Relaxed structures: P42/mnm MoO2(100) on C2/c SrSiO3(10-1)

7 cells of MoO2(100) on 1 of SrSiO3(10-1), with [012] along [010]; the film is strained by +3.7% and −3.4% in the plane and +0.2% along its normal. The learned potential PET-MAD placed the film on the substrate, for up to three pairs of terminations. DFT then relaxed up to 6 Å on each side of the interface, with the rest of the substrate held and the rest of the film rigid, and the same atoms of each slab alone.

The interface (35 Mo, 142 O, 24 Si and 24 Sr atoms), relaxed in r2SCAN+rVV10:
225
Lattice="7.1194 0 0 0 13.0894 0 0 0 46.08" pbc="T T F"
O 2.652 4.014 6.9
O 0.899 10.55 6.899
Sr 1.597 2.084 7.889
Sr 1.968 8.631 7.889
Si 3.199 4.836 8.115
Si 0.361 11.38 8.114
O 4.858 4.779 8.338
O 5.822 11.328 8.343
O 2.848 6.376 8.449
O 0.72 12.918 8.443
O 6.605 2.725 8.582
O 4.081 9.27 8.575
Si 5.866 3.917 9.323
Si 4.815 10.461 9.322
Sr 5.453 0.608 9.462
O 2.6 3.989 9.474
Sr 5.224 7.15 9.46
O 0.963 10.532 9.471
O 2.925 1.468 10.072
O 0.639 8.012 10.069
O 6.627 5.027 10.191
O 4.05 11.567 10.192
O 4.903 3.101 10.431
O 5.778 9.644 10.429
Si 3.258 2.953 10.585
Si 0.304 9.496 10.584
Sr 1.66 5.887 10.891
Sr 1.899 12.432 10.891
O 6.477 0.153 11.55
O 4.201 6.697 11.55
O 2.894 3.55 12.014
O 0.666 10.095 12.012
Sr 5.401 4.478 12.601
Sr 5.278 11.023 12.601
Si 6.816 0.875 12.926
Si 3.863 7.42 12.926
O 1.352 0.754 13.111
O 2.208 7.298 13.111
O 6.443 2.378 13.305
O 0.46 5.364 13.266
O 4.236 8.922 13.305
O 3.1 11.909 13.266
Sr 1.78 3.199 14.145
Si 1.192 6.471 14.145
O 4.501 6.471 14.145
Sr 1.78 9.743 14.145
Si 2.368 13.016 14.145
O 6.178 13.016 14.145
O 3.1 1.034 15.023
O 4.236 4.02 14.985
O 0.46 7.578 15.023
O 6.443 10.565 14.985
O 2.208 5.644 15.179
O 1.352 12.189 15.179
Si 3.863 5.522 15.364
Si 6.816 12.067 15.364
Sr 5.278 1.92 15.689
Sr 5.401 8.464 15.689
O 0.657 2.791 16.304
O 2.903 9.335 16.304
O 4.216 6.254 16.737
O 6.463 12.799 16.737
Sr 1.841 0.581 17.352
Sr 1.718 7.125 17.352
Si 0.303 3.523 17.677
Si 3.256 10.068 17.677
O 5.767 3.401 17.862
O 4.912 9.946 17.862
O 4.02 1.466 18.017
O 6.659 8.011 18.017
O 0.676 5.025 18.056
O 2.884 11.57 18.056
O 0.942 2.574 18.896
Si 4.751 2.574 18.896
Sr 5.34 5.846 18.896
O 2.618 9.118 18.896
Si 5.928 9.118 18.896
Sr 5.34 12.391 18.896
O 0.676 0.122 19.736
O 2.884 6.667 19.736
O 4.02 3.681 19.775
O 6.659 10.226 19.775
O 5.767 1.747 19.93
O 4.912 8.291 19.93
Si 0.303 1.625 20.115
Si 3.256 8.169 20.115
Sr 1.848 4.558 20.444
Sr 1.736 11.114 20.461
O 4.322 12.003 21.075
O 6.225 5.446 21.158
O 0.67 2.352 21.485
O 2.873 8.906 21.471
Sr 5.229 3.241 22.113
Sr 5.485 9.766 22.07
O 1.232 5.882 22.532
Si 6.725 6.133 22.506
Si 3.923 12.695 22.453
O 2.288 12.508 22.588
O 3.047 4.056 22.835
O 4.22 1.118 22.883
O 6.47 7.659 22.909
O 0.541 10.611 22.898
Sr 1.74 1.951 23.621
Sr 1.784 8.495 23.611
Si 2.269 5.192 23.652
Si 1.318 11.745 23.725
O 4.615 11.768 23.667
O 6.119 5.257 23.813
O 4.183 9.214 24.18
O 6.465 2.755 24.343
O 2.972 6.456 24.269
O 0.567 12.947 24.421
O 1.304 4.401 24.733
O 2.388 10.976 24.741
Si 4.007 10.678 24.776
Si 6.807 4.202 24.926
Sr 5.591 0.662 25.061
Sr 4.99 7.152 25.064
O 4.916 10.898 26.092
O 6.322 4.582 26.402
O 2.566 2.803 26.823
O 1.556 8.53 26.769
O 0.089 1.236 26.986
O 3.802 5.469 26.982
O 6.087 7.283 27.154
O 4.683 0.213 27.256
O 2.677 11.106 27.406
Mo 5.463 5.511 28.004
Mo 4.629 11.497 27.984
Mo 1.518 1.929 28.084
Mo 0.542 7.616 28.148
Mo 3.591 3.927 28.172
Mo 2.383 9.508 28.219
Mo 6.394 0.032 28.308
O 0.211 5.806 28.927
O 4.205 9.483 28.853
O 1.243 0.189 28.982
O 6.348 11.266 28.961
O 3.22 1.999 29.092
O 5.285 3.833 29.076
O 2.287 7.598 29.069
O 0.696 2.976 29.351
O 2.699 4.856 29.54
O 4.789 6.61 29.473
O 6.81 8.539 29.501
O 3.815 12.232 29.592
O 5.713 1.078 29.683
O 1.641 10.412 29.7
Mo 0.895 4.658 30.525
Mo 5.025 8.421 30.499
Mo 3.895 0.88 30.589
Mo 6.185 2.95 30.588
Mo 3.091 6.631 30.567
Mo 6.952 10.216 30.598
Mo 2.081 12.28 30.567
O 4.381 2.708 31.545
O 1.295 6.436 31.526
O 0.248 12.041 31.507
O 2.226 0.874 31.612
O 6.352 4.644 31.604
O 3.293 8.363 31.565
O 5.259 10.22 31.559
O 6.868 1.802 31.993
O 1.774 3.637 31.962
O 3.799 5.53 31.986
O 5.843 7.412 31.959
O 0.714 9.267 32.006
O 2.779 11.191 32.015
O 4.795 13.014 32.028
Mo 6.545 0.047 33.01
Mo 1.46 1.916 33.01
Mo 3.494 3.787 33.01
Mo 5.528 5.656 33.01
Mo 0.443 7.526 33.01
Mo 2.477 9.396 33.01
Mo 4.511 11.266 33.01
O 1.144 0.193 34.073
O 3.178 2.063 34.073
O 5.213 3.933 34.073
O 0.127 5.803 34.073
O 2.161 7.673 34.073
O 4.195 9.542 34.073
O 6.23 11.412 34.073
O 5.736 1.128 34.454
O 0.651 2.998 34.454
O 2.685 4.868 34.454
O 4.719 6.738 34.454
O 6.753 8.608 34.454
O 1.668 10.478 34.454
O 3.702 12.348 34.454
Mo 3.999 0.999 35.431
Mo 6.033 2.869 35.431
Mo 0.948 4.739 35.431
Mo 2.982 6.609 35.431
Mo 5.016 8.479 35.431
Mo 7.05 10.349 35.431
Mo 1.965 12.219 35.431
O 2.288 0.858 36.563
O 4.322 2.728 36.563
O 6.356 4.598 36.563
O 1.271 6.468 36.563
O 3.305 8.338 36.563
O 5.34 10.208 36.563
O 0.254 12.078 36.563
O 6.799 1.845 37.022
O 1.714 3.715 37.022
O 3.748 5.584 37.022
O 5.782 7.454 37.022
O 0.697 9.324 37.022
O 2.731 11.194 37.022
O 4.765 13.064 37.022
Mo 6.552 0.034 37.854
Mo 1.466 1.904 37.854
Mo 3.501 3.774 37.854
Mo 5.535 5.644 37.854
Mo 0.45 7.514 37.854
Mo 2.484 9.384 37.854
Mo 4.518 11.254 37.854
O 0.599 0.814 39.159
O 2.633 2.684 39.159
O 4.667 4.554 39.159
O 6.701 6.423 39.159
O 1.616 8.293 39.159
O 3.65 10.163 39.159
O 5.684 12.033 39.159

The strained slab of P42/mnm MoO2(100) alone (35 Mo and 70 O atoms), relaxed in r2SCAN+rVV10:
105
Lattice="7.1194 0 0 0 13.0894 0 0 0 25.6" pbc="T T F"
O 0.315 1.124 6.66
O 4.35 4.86 6.68
O 1.217 8.641 6.738
O 3.319 10.56 6.73
O 6.309 6.897 6.79
O 5.17 12.5 6.847
O 2.113 3.261 6.913
Mo 6.614 0.016 7.981
Mo 1.465 1.819 8.033
Mo 3.557 3.832 8.049
Mo 5.598 5.564 7.997
Mo 2.533 9.319 7.992
Mo 0.464 7.528 8.102
Mo 4.481 11.205 8.102
O 3.333 1.941 8.719
O 5.406 3.697 8.712
O 0.306 5.629 8.748
O 2.338 7.466 8.714
O 4.364 9.3 8.709
O 6.372 11.248 8.721
O 1.31 13.03 8.733
O 5.823 0.964 9.327
O 4.817 6.543 9.339
O 0.725 2.841 9.356
O 2.729 4.773 9.397
O 6.765 8.542 9.42
O 1.758 10.29 9.351
O 3.724 12.27 9.406
Mo 4.109 1.022 10.411
Mo 6.007 2.736 10.424
Mo 0.928 4.614 10.422
Mo 3.09 6.619 10.423
Mo 4.941 8.274 10.417
Mo 0.048 10.38 10.417
Mo 1.893 12.021 10.424
O 2.306 0.792 11.327
O 5.348 10.128 11.322
O 4.29 2.724 11.416
O 6.321 4.538 11.377
O 1.275 6.408 11.353
O 3.26 8.326 11.42
O 0.209 12.081 11.42
O 6.854 1.762 11.841
O 1.76 3.62 11.819
O 3.809 5.52 11.833
O 5.831 7.344 11.828
O 0.756 9.262 11.829
O 2.774 11.098 11.847
O 4.824 13 11.816
Mo 6.551 0.006 12.857
Mo 1.466 1.876 12.857
Mo 3.5 3.746 12.857
Mo 5.534 5.616 12.857
Mo 0.449 7.486 12.857
Mo 2.483 9.355 12.857
Mo 4.517 11.225 12.857
O 1.151 0.152 13.92
O 3.185 2.022 13.92
O 5.219 3.892 13.92
O 0.134 5.762 13.92
O 2.168 7.632 13.92
O 4.202 9.502 13.92
O 6.236 11.372 13.92
O 5.743 1.088 14.301
O 0.657 2.958 14.301
O 2.692 4.827 14.301
O 4.726 6.697 14.301
O 6.76 8.567 14.301
O 1.674 10.437 14.301
O 3.708 12.307 14.301
Mo 4.006 0.959 15.278
Mo 6.04 2.829 15.278
Mo 0.954 4.698 15.278
Mo 2.989 6.568 15.278
Mo 5.023 8.438 15.278
Mo 7.057 10.308 15.278
Mo 1.971 12.178 15.278
O 2.295 0.818 16.41
O 4.329 2.687 16.41
O 6.363 4.557 16.41
O 1.278 6.427 16.41
O 3.312 8.297 16.41
O 5.346 10.167 16.41
O 0.261 12.037 16.41
O 6.806 1.804 16.869
O 1.721 3.674 16.869
O 3.755 5.544 16.869
O 5.789 7.414 16.869
O 0.704 9.284 16.869
O 2.738 11.153 16.869
O 4.772 13.023 16.869
Mo 1.473 1.864 17.701
Mo 3.507 3.734 17.701
Mo 5.541 5.604 17.701
Mo 0.456 7.473 17.701
Mo 2.49 9.343 17.701
Mo 4.524 11.213 17.701
Mo 6.558 13.083 17.701
O 0.605 0.773 19.006
O 2.639 2.643 19.006
O 4.673 4.513 19.006
O 6.707 6.383 19.006
O 1.622 8.253 19.006
O 3.656 10.123 19.006
O 5.69 11.993 19.006
